Relaxed structures from a DFT study of an O vacancy holding one H in amorphous In2O3

They can include metastable forms and reference structures, such as a clean host or a free molecule. Learned potentials proposed many of the starting structures, and made any amorphous part.

A periodic cell (HIn72O107, charge +1), relaxed in r2SCAN:
180
Lattice="13.4625 0 0 0 13.4625 0 0 0 13.4625" pbc="T T T"
In 5.236 3.308 0.171
H 12.002 3.506 0.229
O 11.732 6.929 0.158
O 7.288 7.084 0.274
O 12.435 9.787 0.41
O 9.599 4.745 0.514
In 4.881 10.274 0.453
O 1.068 7.304 0.622
O 5.53 1.183 0.707
In 7.094 13.325 0.685
In 12.802 0.387 0.752
In 5.267 6.969 0.76
O 2.795 10.514 0.825
In 8.139 10.511 0.929
O 11.277 1.81 0.961
O 8.439 1.472 1.085
O 0.462 12.145 1.132
O 7.07 3.827 1.219
In 10.976 8.398 1.416
In 8.143 5.766 1.633
In 12.973 5.983 1.634
O 3.417 6.375 1.604
O 6.074 11.632 1.587
O 0.415 2.143 1.742
O 3.169 0.213 1.762
In 10.049 0.232 1.792
In 2.579 8.441 1.762
O 3.797 3.011 1.959
O 8.553 12.282 1.961
O 4.818 8.831 2.107
In 12.663 10.809 2.348
In 2.216 11.806 2.404
O 9.654 7.096 2.648
In 11.916 2.668 2.716
O 6.288 6.262 2.717
In 4.901 1.293 2.778
In 8.123 2.714 2.777
O 1.064 5.325 2.793
O 1.032 9.86 2.818
O 10.654 10.051 2.778
O 11.727 12.828 2.795
In 3.058 4.742 2.857
O 12.473 7.628 2.886
O 7.69 9.657 2.869
In 2.001 1.712 2.98
O 11.934 4.685 3.237
O 9.951 1.871 3.435
In 6.228 8.193 3.52
O 8.425 4.684 3.557
In 6.907 11.63 3.634
O 1.343 13.294 3.703
O 6.258 0.142 3.841
O 6.307 2.782 3.856
O 3.595 11.511 3.911
O 2.655 8.121 3.971
In 9.296 8.726 3.968
In 10.222 5.51 4.19
In 0.518 8.183 4.194
O 1.931 3.394 4.361
In 6.377 4.886 4.387
O 3.587 1.299 4.519
O 4.271 5.035 4.498
In 10.595 11.491 4.524
O 12.564 1.939 4.572
In 0.261 4.679 4.631
O 12.736 11.21 4.628
In 12.984 13.357 4.685
O 8.641 12.124 4.765
In 3.826 9.704 4.884
O 7.752 7.76 4.974
O 5.877 10.551 5.239
O 5.038 7.972 5.29
In 2.888 12.888 5.284
In 6.48 1.433 5.505
In 10.618 1.849 5.548
O 1.135 6.454 5.473
In 3.379 6.621 5.56
O 10.116 9.723 5.576
O 10.944 6.655 5.698
O 10.224 3.953 5.815
O 11.116 13.16 5.884
In 3.191 2.98 5.981
O 8.526 1.583 6.093
O 13.197 8.788 6.113
O 2.388 10.326 6.305
O 0.971 12.862 6.335
O 6.84 4.343 6.379
O 13.032 4.197 6.472
In 6.817 8.812 6.513
In 0.314 10.8 6.465
In 8.603 12.847 6.685
O 4.987 2.196 6.827
In 11.149 8.434 6.766
O 6.579 13.357 7.021
In 8.624 3.644 7.149
O 3.771 4.818 7.061
O 3.86 12.778 7.16
In 11.412 5.194 7.281
In 5.714 11.46 7.312
O 1.909 2.065 7.393
In 0.7 7.303 7.449
O 2.906 7.553 7.398
O 7.698 10.658 7.418
O 11.438 1.793 7.601
In 13.411 2.635 7.81
O 5.03 9.557 7.772
In 5.472 3.939 8.01
O 12.143 7.029 8.14
O 7.021 7.577 8.152
In 2.947 9.628 8.236
O 12.601 11.255 8.173
In 11.612 13.18 8.15
In 1.918 13.43 8.168
O 9.597 5.205 8.307
In 5.083 0.616 8.421
O 9.663 12.478 8.369
O 1.167 5.577 8.583
O 10.085 8.795 8.562
O 8.816 2.424 8.824
In 3.15 5.925 8.781
O 0.075 0.616 8.95
O 1.077 8.859 8.862
In 9.082 10.544 9.058
O 12.322 3.887 9.178
O 2.018 11.494 9.176
In 8.233 6.376 9.335
O 6.898 4.699 9.384
O 5.594 2.235 9.518
O 5.558 12.209 9.547
In 5.797 8.562 9.572
O 3.291 0.63 9.678
In 10.669 2.706 9.736
O 4.104 4.367 9.837
In 11.208 7.672 9.933
In 0.145 10.396 9.892
O 4.294 7.071 10.096
In 7.434 2.706 10.319
In 0.326 5.024 10.348
O 4.02 9.791 10.279
O 7.482 9.756 10.319
O 11.208 0.74 10.402
In 3.282 2.572 10.485
In 3.613 11.943 10.542
O 1.333 3.299 10.927
O 6.828 7.101 10.876
O 9.967 11.33 10.854
In 13.231 0.337 10.953
In 5.596 5.397 11.058
O 12.343 6.285 11.121
O 9.547 6.972 11.059
O 12.146 9.148 11.05
In 2.996 8.254 11.334
In 6.628 11.368 11.331
O 9.94 3.774 11.404
O 1.662 6.563 11.486
O 13.088 11.764 11.468
In 9.693 13.284 11.634
O 8.398 1.45 11.705
O 1.299 9.456 11.725
O 6.67 3.699 12.013
O 2.308 12.702 12.042
In 8.065 8.243 12.144
In 10.771 5.446 12.357
In 13.36 7.901 12.402
In 11.229 10.683 12.372
O 4.89 12.006 12.393
O 3.635 2.249 12.508
O 0.3 1.281 12.627
O 7.989 12.279 12.602
O 4.581 5.291 12.923
O 6.73 9.79 12.944
In 1.198 11.146 12.905
In 1.107 3.129 13.149
In 8.586 3.118 13.071
O 4.004 8.331 13.14
In 3.743 0.265 13.214
In 2.381 5.639 13.294
O 10.975 12.726 13.316
O 9.583 9.321 13.384
O 12.568 4.273 13.456

A periodic cell (HIn72O107, charge +1), relaxed in HSE06:
180
Lattice="13.4625 0 0 0 13.4625 0 0 0 13.4625" pbc="T T T"
O 12.533 4.272 0.033
In 5.262 3.291 0.153
O 11.758 6.935 0.17
H 11.948 3.525 0.267
O 7.273 7.085 0.287
O 12.387 9.797 0.425
O 9.575 4.777 0.489
In 4.896 10.265 0.469
O 1.079 7.315 0.636
In 12.812 0.384 0.747
O 5.553 1.166 0.741
In 7.111 13.311 0.707
In 5.26 6.959 0.755
O 2.809 10.505 0.849
O 11.301 1.803 0.993
In 8.14 10.48 0.976
O 8.456 1.475 1.067
O 0.468 12.14 1.105
O 7.077 3.824 1.203
In 10.979 8.396 1.427
In 8.139 5.771 1.637
In 12.997 6.001 1.65
O 3.418 6.362 1.59
O 6.097 11.616 1.608
O 0.421 2.135 1.746
O 3.175 0.204 1.756
In 10.061 0.237 1.785
In 2.587 8.439 1.763
O 8.579 12.277 1.929
O 3.807 3.006 1.967
O 4.828 8.805 2.097
In 12.645 10.823 2.332
In 2.199 11.808 2.405
In 8.133 2.718 2.75
In 11.929 2.656 2.741
O 6.303 6.255 2.732
O 9.656 7.095 2.661
In 4.902 1.287 2.785
O 1.072 5.288 2.782
O 0.999 9.882 2.814
O 10.653 10.034 2.799
O 11.737 12.816 2.771
In 3.069 4.734 2.853
O 12.486 7.622 2.895
O 7.675 9.653 2.898
In 2.01 1.714 2.969
O 11.947 4.671 3.253
O 9.941 1.867 3.43
O 8.436 4.677 3.544
In 6.21 8.177 3.53
In 6.895 11.624 3.661
O 1.331 13.308 3.69
O 6.334 2.763 3.847
O 6.236 0.128 3.862
O 3.543 11.508 3.932
O 2.637 8.153 3.955
In 9.278 8.71 3.977
In 10.232 5.486 4.186
In 0.511 8.221 4.195
O 1.94 3.398 4.368
In 6.374 4.855 4.375
O 3.568 1.3 4.499
O 4.278 5.092 4.475
In 10.594 11.459 4.543
O 12.541 1.905 4.578
In 0.284 4.699 4.636
O 12.727 11.207 4.639
In 12.979 13.338 4.675
O 8.639 12.093 4.772
In 3.806 9.721 4.903
O 7.72 7.793 4.989
O 5.009 8.002 5.287
O 5.851 10.571 5.259
In 2.877 12.913 5.279
In 6.493 1.424 5.507
In 10.597 1.82 5.542
O 1.139 6.477 5.464
In 3.368 6.642 5.545
O 10.118 9.691 5.57
O 10.917 6.644 5.695
O 10.226 3.931 5.815
O 11.112 13.137 5.862
In 3.168 2.958 5.993
O 8.523 1.554 6.112
O 13.189 8.787 6.116
O 2.368 10.284 6.328
O 0.981 12.85 6.326
O 6.846 4.312 6.362
O 13.028 4.218 6.464
In 6.795 8.832 6.525
In 0.314 10.797 6.466
In 8.579 12.819 6.688
O 4.972 2.181 6.788
In 11.146 8.415 6.763
O 6.568 13.346 7.024
In 8.635 3.665 7.142
O 3.78 4.787 7.054
O 3.842 12.784 7.152
In 11.401 5.201 7.268
In 5.697 11.464 7.326
O 1.862 2.049 7.362
O 2.908 7.531 7.398
O 7.68 10.665 7.435
In 0.704 7.311 7.452
O 11.451 1.755 7.568
In 13.377 2.619 7.766
O 5.023 9.565 7.787
In 5.48 3.909 7.991
O 12.143 7.024 8.137
In 11.615 13.166 8.123
O 7.035 7.618 8.169
In 2.945 9.614 8.247
O 12.638 11.275 8.178
In 1.903 13.426 8.172
O 9.575 5.265 8.259
O 9.679 12.446 8.338
In 5.062 0.618 8.407
O 1.181 5.612 8.607
O 10.136 8.839 8.567
O 8.862 2.499 8.828
In 3.17 5.899 8.762
O 1.074 8.871 8.854
O 0.071 0.607 8.962
In 9.073 10.541 9.068
O 12.323 3.865 9.162
O 2.035 11.5 9.187
In 8.218 6.384 9.336
O 5.679 2.232 9.426
O 6.879 4.722 9.371
In 5.789 8.559 9.582
O 5.529 12.221 9.555
O 3.283 0.679 9.652
In 10.684 2.708 9.779
O 4.101 4.332 9.832
In 11.217 7.687 9.933
In 0.159 10.4 9.895
O 4.288 7.052 10.088
In 7.45 2.719 10.298
In 0.309 5.029 10.331
O 4.007 9.77 10.276
O 7.458 9.775 10.323
O 11.197 0.742 10.401
In 3.226 2.584 10.514
In 3.619 11.936 10.541
O 6.82 7.103 10.886
O 9.96 11.33 10.869
In 13.195 0.328 10.953
O 1.315 3.34 10.969
In 5.59 5.387 11.046
O 9.545 7.001 11.044
O 12.345 6.292 11.119
O 12.168 9.146 11.059
In 3.006 8.241 11.348
In 6.621 11.372 11.343
O 9.993 3.809 11.419
O 1.66 6.578 11.518
O 13.113 11.76 11.466
In 9.689 13.289 11.636
O 8.477 1.511 11.661
O 1.315 9.457 11.745
O 6.691 3.701 11.993
O 2.349 12.702 12.047
In 8.051 8.239 12.16
In 10.775 5.482 12.366
In 13.382 7.898 12.405
In 11.236 10.688 12.367
O 4.888 11.973 12.404
O 3.748 2.206 12.469
O 7.947 12.363 12.549
O 0.277 1.287 12.613
O 4.587 5.275 12.915
In 1.24 11.158 12.896
O 6.758 9.81 12.966
In 8.598 3.138 13.051
O 4.035 8.337 13.13
In 3.777 0.256 13.224
In 1.011 3.158 13.183
In 2.38 5.619 13.296
O 10.984 12.739 13.294
O 9.565 9.307 13.408
